Relaxed structures: P21/m HfSe3(001) on Fd-3m Bi2Sn2O7(110)

4 cells of HfSe3(001) on 1 of Bi2Sn2O7(110), with [010] along [1-10]; the film is strained by +0.8% and −1.3% in the plane and +0.3% along its normal. The learned potential PET-MAD placed the film on the substrate, for up to three pairs of terminations. DFT then relaxed up to 6 Å on each side of the interface, with the rest of the substrate held and the rest of the film rigid, and the same atoms of each slab alone.

The interface (20 Bi, 24 Hf, 70 O, 72 Se and 20 Sn atoms), relaxed in r2SCAN+rVV10:
206
Lattice="7.5026 0 0 0 10.6103 0 0 0 60.48" pbc="T T F"
O 1.162 7.92 6.567
O 5.667 8.4 6.637
Bi 3.982 9.717 6.953
Sn 7.355 9.354 7.119
O 1.327 0.117 7.317
O 5.915 0.245 7.38
Bi 1.624 6.994 8.391
O 3.705 0.93 8.512
O 3.426 8.52 8.626
O 4.085 4.672 8.843
Sn 1.729 1.243 8.921
O 7.471 2.264 8.94
Sn 5.66 1.369 9.032
O 7.377 5.555 8.987
O 0.13 8.498 8.952
Bi 5.396 6.329 9.066
O 2.171 2.694 10.318
O 5.955 10.568 10.426
O 1.603 10.588 10.49
O 5.252 2.572 10.565
Sn 3.759 3.959 10.725
Bi 0.252 4.082 10.656
Sn 7.491 9.263 10.837
Bi 3.635 9.12 10.857
O 5.225 5.378 11.106
O 5.96 7.955 11.146
O 2.199 5.226 11.171
O 1.601 8.015 11.179
O 3.751 0 12.665
Bi 1.876 1.326 12.665
Bi 5.627 1.326 12.665
O 0 2.653 12.665
O 3.751 3.116 12.665
O 0 5.769 12.665
Sn 1.876 6.631 12.665
Sn 5.627 6.631 12.665
O 3.751 7.494 12.665
O 0 10.147 12.665
O 2.203 5.305 14.213
O 5.299 5.305 14.213
O 1.548 7.958 14.213
O 5.955 7.958 14.213
Bi 0 3.979 14.541
Sn 3.751 3.979 14.541
Sn 0 9.284 14.541
Bi 3.751 9.284 14.541
O 1.548 0 14.868
O 5.955 0 14.868
O 2.203 2.653 14.868
O 5.299 2.653 14.868
O 3.751 0.463 16.416
Sn 1.876 1.326 16.416
Sn 5.627 1.326 16.416
O 0 2.189 16.416
O 3.751 4.842 16.416
O 0 5.305 16.416
Bi 1.876 6.631 16.416
Bi 5.627 6.631 16.416
O 3.751 7.958 16.416
O 0 8.421 16.416
O 1.548 0 17.964
O 5.955 0 17.964
O 2.203 2.653 17.964
O 5.299 2.653 17.964
Bi 0 3.979 18.292
Sn 3.751 3.979 18.292
Sn 0 9.284 18.292
Bi 3.751 9.284 18.292
O 2.203 5.305 18.62
O 5.299 5.305 18.62
O 1.548 7.958 18.62
O 5.955 7.958 18.62
Bi 1.678 1.155 20.079
O 0.011 5.768 20.124
Sn 5.671 6.616 20.145
Bi 5.439 1.596 20.233
O 7.369 2.635 20.191
O 3.853 3.234 20.243
Sn 1.862 6.599 20.165
O 3.76 7.45 20.184
O 0.126 10.14 20.157
O 3.568 10.514 20.202
O 1.609 8.023 21.63
O 6.009 7.994 21.617
O 2.189 5.241 21.682
O 5.249 5.426 21.758
Bi 3.672 9.063 21.899
Sn 0.018 9.28 22.015
Sn 3.771 4.057 22.212
O 1.567 0.049 22.346
Bi 0.283 4.044 22.299
O 5.213 2.603 22.37
O 5.975 10.551 22.433
O 2.196 2.847 22.771
Sn 5.68 1.317 23.832
Bi 5.483 6.425 23.79
Sn 1.759 1.242 23.95
O 7.469 2.236 23.942
O 7.4 5.475 23.937
O 0.194 8.491 23.891
O 4.077 4.851 24.058
O 3.433 8.404 24.163
O 3.735 0.872 24.313
Bi 1.687 6.956 24.446
O 1.373 0.092 25.532
O 5.958 0.194 25.483
Sn 7.401 9.318 25.745
Bi 4.011 9.63 25.809
O 5.701 8.275 26.06
O 1.244 7.902 26.28
Se 3.441 1.384 28.717
Se 7.201 4.503 28.682
Se 3.434 6.707 28.697
Se 7.213 9.79 28.737
Se 7.188 1.542 28.916
Se 3.444 4.347 28.892
Se 7.174 6.852 28.921
Se 3.425 9.635 29.035
Hf 1.558 5.607 30.407
Hf 5.316 5.601 30.411
Hf 1.563 0.324 30.462
Hf 5.31 0.314 30.454
Se 1.564 2.96 31.438
Se 5.315 2.955 31.438
Se 1.559 8.262 31.445
Se 5.319 8.261 31.443
Se 3.441 0.32 32.419
Se 7.188 0.294 32.411
Se 3.437 5.619 32.386
Se 7.191 5.598 32.392
Hf 3.439 2.957 33.405
Hf 7.19 2.957 33.405
Hf 3.439 8.262 33.405
Hf 7.19 8.262 33.405
Se 1.573 1.794 35.024
Se 5.324 1.794 35.024
Se 1.554 4.135 35.01
Se 5.306 4.135 35.01
Se 1.573 7.099 35.024
Se 5.324 7.099 35.024
Se 1.554 9.44 35.01
Se 5.306 9.44 35.01
Se 3.442 0.348 38.273
Se 7.194 0.348 38.273
Se 3.436 2.688 38.278
Se 7.188 2.688 38.278
Se 3.442 5.653 38.273
Se 7.194 5.653 38.273
Se 3.436 7.993 38.278
Se 7.188 7.993 38.278
Hf 1.564 1.52 39.888
Hf 5.315 1.52 39.888
Hf 1.564 6.825 39.888
Hf 5.315 6.825 39.888
Se 1.563 4.172 40.883
Se 5.315 4.172 40.883
Se 1.563 9.477 40.883
Se 5.315 9.477 40.883
Se 3.439 1.52 41.852
Se 7.191 1.52 41.852
Se 3.439 6.825 41.852
Se 7.191 6.825 41.852
Hf 3.439 4.172 42.847
Hf 7.19 4.172 42.847
Hf 3.439 9.477 42.847
Hf 7.19 9.477 42.847
Se 1.554 0.045 44.453
Se 5.306 0.045 44.453
Se 1.573 3.009 44.466
Se 5.324 3.009 44.466
Se 1.554 5.35 44.453
Se 5.306 5.35 44.453
Se 1.573 8.314 44.466
Se 5.324 8.314 44.466
Se 3.442 1.562 47.715
Se 7.194 1.562 47.715
Se 3.436 3.903 47.721
Se 7.188 3.903 47.721
Se 3.442 6.867 47.715
Se 7.194 6.867 47.715
Se 3.436 9.208 47.721
Se 7.188 9.208 47.721
Hf 1.564 2.735 49.331
Hf 5.315 2.735 49.331
Hf 1.564 8.04 49.331
Hf 5.315 8.04 49.331
Se 1.565 0.084 50.333
Se 5.316 0.084 50.333
Se 1.565 5.389 50.333
Se 5.316 5.389 50.333
Se 3.442 2.736 51.292
Se 7.193 2.736 51.292
Se 3.442 8.041 51.292
Se 7.193 8.041 51.292
Hf 3.439 0.086 52.305
Hf 7.19 0.086 52.305
Hf 3.439 5.391 52.305
Hf 7.19 5.391 52.305
Se 1.551 1.271 53.897
Se 5.303 1.271 53.897
Se 1.569 4.217 53.916
Se 5.32 4.217 53.916
Se 1.551 6.576 53.897
Se 5.303 6.576 53.897
Se 1.569 9.522 53.916
Se 5.32 9.522 53.916

The strained slab of P21/m HfSe3(001) alone (24 Hf and 72 Se atoms), relaxed in r2SCAN+rVV10:
96
Lattice="7.5026 0 0 0 10.6103 0 0 0 38.4" pbc="T T F"
Se 3.451 4.422 6.648
Se 7.202 4.421 6.648
Se 3.451 9.727 6.648
Se 7.202 9.727 6.648
Se 3.438 1.481 6.666
Se 7.19 1.48 6.665
Se 3.439 6.785 6.665
Se 7.19 6.785 6.665
Hf 1.569 0.293 8.27
Hf 5.32 0.293 8.27
Hf 1.569 5.598 8.27
Hf 5.32 5.598 8.27
Se 1.57 2.945 9.272
Se 5.321 2.946 9.272
Se 1.57 8.251 9.272
Se 5.321 8.251 9.273
Se 3.445 0.291 10.234
Se 7.196 0.291 10.234
Se 3.445 5.596 10.234
Se 7.196 5.596 10.234
Hf 3.446 2.943 11.236
Hf 7.197 2.943 11.236
Hf 3.446 8.248 11.236
Hf 7.197 8.248 11.236
Se 1.561 4.121 12.842
Se 5.312 4.121 12.842
Se 1.561 9.426 12.842
Se 5.312 9.426 12.842
Se 1.579 1.78 12.855
Se 5.331 1.78 12.855
Se 1.579 7.085 12.855
Se 5.331 7.085 12.855
Se 3.449 0.333 16.104
Se 7.2 0.333 16.104
Se 3.443 2.674 16.11
Se 7.194 2.674 16.11
Se 3.449 5.639 16.104
Se 7.2 5.639 16.104
Se 3.443 7.979 16.11
Se 7.194 7.979 16.11
Hf 1.57 1.506 17.72
Hf 5.321 1.506 17.72
Hf 1.57 6.811 17.72
Hf 5.321 6.811 17.72
Se 1.57 4.157 18.715
Se 5.321 4.157 18.715
Se 1.57 9.462 18.715
Se 5.321 9.462 18.715
Se 3.446 1.506 19.683
Se 7.197 1.506 19.683
Se 3.446 6.811 19.683
Se 7.197 6.811 19.683
Hf 3.446 4.158 20.678
Hf 7.197 4.158 20.678
Hf 3.446 9.463 20.678
Hf 7.197 9.463 20.678
Se 1.561 0.03 22.284
Se 5.312 0.03 22.284
Se 1.579 2.994 22.297
Se 5.331 2.994 22.297
Se 1.561 5.336 22.284
Se 5.312 5.336 22.284
Se 1.579 8.299 22.297
Se 5.331 8.299 22.297
Se 3.449 1.548 25.547
Se 7.2 1.548 25.547
Se 3.449 6.853 25.547
Se 7.2 6.853 25.547
Se 3.443 3.889 25.552
Se 7.194 3.889 25.552
Se 3.443 9.194 25.552
Se 7.194 9.194 25.552
Hf 1.57 2.72 27.162
Hf 5.321 2.72 27.162
Hf 1.57 8.025 27.162
Hf 5.321 8.025 27.162
Se 1.571 0.069 28.165
Se 5.323 0.069 28.165
Se 1.571 5.374 28.165
Se 5.323 5.374 28.165
Se 3.448 2.722 29.123
Se 7.199 2.722 29.123
Se 3.448 8.027 29.123
Se 7.199 8.027 29.123
Hf 3.445 0.071 30.136
Hf 7.197 0.071 30.136
Hf 3.445 5.376 30.136
Hf 7.197 5.376 30.136
Se 1.558 1.257 31.729
Se 5.309 1.257 31.729
Se 1.575 4.203 31.747
Se 5.327 4.203 31.747
Se 1.558 6.562 31.729
Se 5.309 6.562 31.729
Se 1.575 9.508 31.747
Se 5.327 9.508 31.747
